Relaxed structures: In0.25Ga0.75As/Al0.625Ga0.375As on In0.25Ga0.75As(001)

Each layer is strained to the substrate's lattice, and an alloy is one quasirandom cell.

Bulk Al0.625Ga0.375As, strained in its (001) plane (Al0.625Ga0.375As), relaxed in r2SCAN+rVV10:
{"group": "Pm", "cell": {"a": 8.146, "b": 8.146, "c": 11.128, "beta": 90.0}, "sites": [["Al", "1a", 0.0004, 0, 0.5625], ["Al", "1a", 0.5005, 0, 0.0627], ["Al", "1a", 0.9997, 0, 0.0624], ["Al", "1b", 0.9996, 0.5, 0.0622], ["Al", "2c", 0.25, 0.25, 0.8122], ["Al", "2c", 0.25, 0.2501, 0.3126], ["Al", "2c", 0.75, 0.2501, 0.3126], ["As", "1a", 0.25, 0, 0.1875], ["As", "1a", 0.25, 0, 0.6878], ["As", "1a", 0.7501, 0, 0.6874], ["As", "1a", 0.7501, 0, 0.1878], ["As", "1b", 0.2498, 0.5, 0.1876], ["As", "1b", 0.25, 0.5, 0.6879], ["As", "1b", 0.7499, 0.5, 0.6875], ["As", "1b", 0.7501, 0.5, 0.1878], ["As", "2c", 0.0002, 0.25, 0.9375], ["As", "2c", 0.4997, 0.2499, 0.9375], ["As", "2c", 0.5001, 0.25, 0.4372], ["As", "2c", 0.9999, 0.2499, 0.4373], ["Ga", "1a", 0.4999, 0, 0.5626], ["Ga", "1b", 0.0002, 0.5, 0.5626], ["Ga", "1b", 0.4998, 0.5, 0.5626], ["Ga", "1b", 0.5003, 0.5, 0.0624], ["Ga", "2c", 0.7498, 0.25, 0.8125]]}

A superlattice of the two layers (17 Al, 48 As, 24 Ga and 7 In atoms), relaxed in r2SCAN:
96
Lattice="8.1459 0 0 0 8.1459 0 0 0 33.9774" pbc="T T T"
Ga 4.119 0.004 0.719
In 8.102 0.004 0.709
Ga 4.109 4.069 0.717
Ga 8.104 4.069 0.707
As 2.03 4.07 2.017
As 2.131 0.002 2.098
As 6.107 4.063 2.192
As 6.02 0.01 2.274
In 2.046 2.058 3.649
In 2.047 6.087 3.642
Ga 6.09 6.093 3.618
Ga 6.089 2.052 3.663
As 8.052 2.035 5.142
As 4.181 6.096 5.127
As 8.033 6.108 5.103
As 4.158 2.046 5.167
Ga 4.12 4.089 6.516
Ga 8.089 4.09 6.512
Ga 4.122 8.125 6.52
Ga 8.091 8.125 6.515
As 2.043 4.158 7.82
As 2.034 8.054 7.843
As 6.108 -0.001 7.977
As 6.093 4.072 7.954
In 2.057 2.047 9.343
Ga 6.092 2.051 9.348
Ga 2.054 6.091 9.321
Ga 6.096 6.094 9.34
As 8.137 6.024 10.687
As 8.04 2.126 10.781
As 4.09 6.109 10.766
As 4.183 2.031 10.86
Ga 4.123 4.092 12.204
Ga 8.088 4.099 12.198
Ga 4.134 8.121 12.216
In 8.09 8.122 12.222
As 2.031 4.077 13.484
As 2.139 8.143 13.583
As 6.104 4.099 13.696
As 6.014 8.126 13.794
In 2.052 2.067 15.119
Ga 6.085 2.062 15.13
In 2.052 6.081 15.128
Ga 6.085 6.088 15.169
As 8.05 2.041 16.603
As 4.163 2.058 16.644
As 8.057 6.106 16.621
As 4.155 6.091 16.661
Al 4.107 0.006 18.005
Al 8.11 0.005 17.986
Ga 4.112 4.071 18.04
Al 8.112 4.07 17.993
As 2.032 0.005 19.347
As 6.114 0.003 19.423
As 2.027 4.071 19.365
As 6.126 4.072 19.443
Al 2.034 2.036 20.757
Al 6.114 2.034 20.805
Al 2.034 6.113 20.751
Al 6.114 6.113 20.802
As 0.013 2.034 22.165
As 4.063 2.036 22.156
As 0.013 6.114 22.162
As 4.062 6.111 22.153
Ga 4.065 4.074 23.548
Al 0.011 0 23.551
Ga 4.067 0 23.55
Ga 0.009 4.074 23.55
As 2.036 0 24.943
As 6.113 0 24.926
As 2.037 4.074 24.949
As 6.11 4.074 24.933
Al 2.035 2.034 26.322
Ga 6.111 2.034 26.321
Al 2.035 6.113 26.322
Ga 6.11 6.113 26.321
As 0.005 2.034 27.718
As 4.069 2.026 27.702
As 0.005 6.113 27.718
As 4.069 6.121 27.702
Al 0.004 0 29.112
Al 4.073 0 29.109
Al 0.004 4.074 29.099
Ga 4.072 4.074 29.065
As 6.109 0 30.49
As 2.058 4.075 30.48
As 6.091 4.074 30.452
As 2.041 8.145 30.517
Al 6.091 2.055 31.846
Al 6.092 6.091 31.85
Al 2.06 2.055 31.889
Al 2.061 6.092 31.895
As 8.126 2.133 33.194
As 8.125 6.013 33.201
As 4.1 2.037 33.287
As 4.102 6.109 33.294
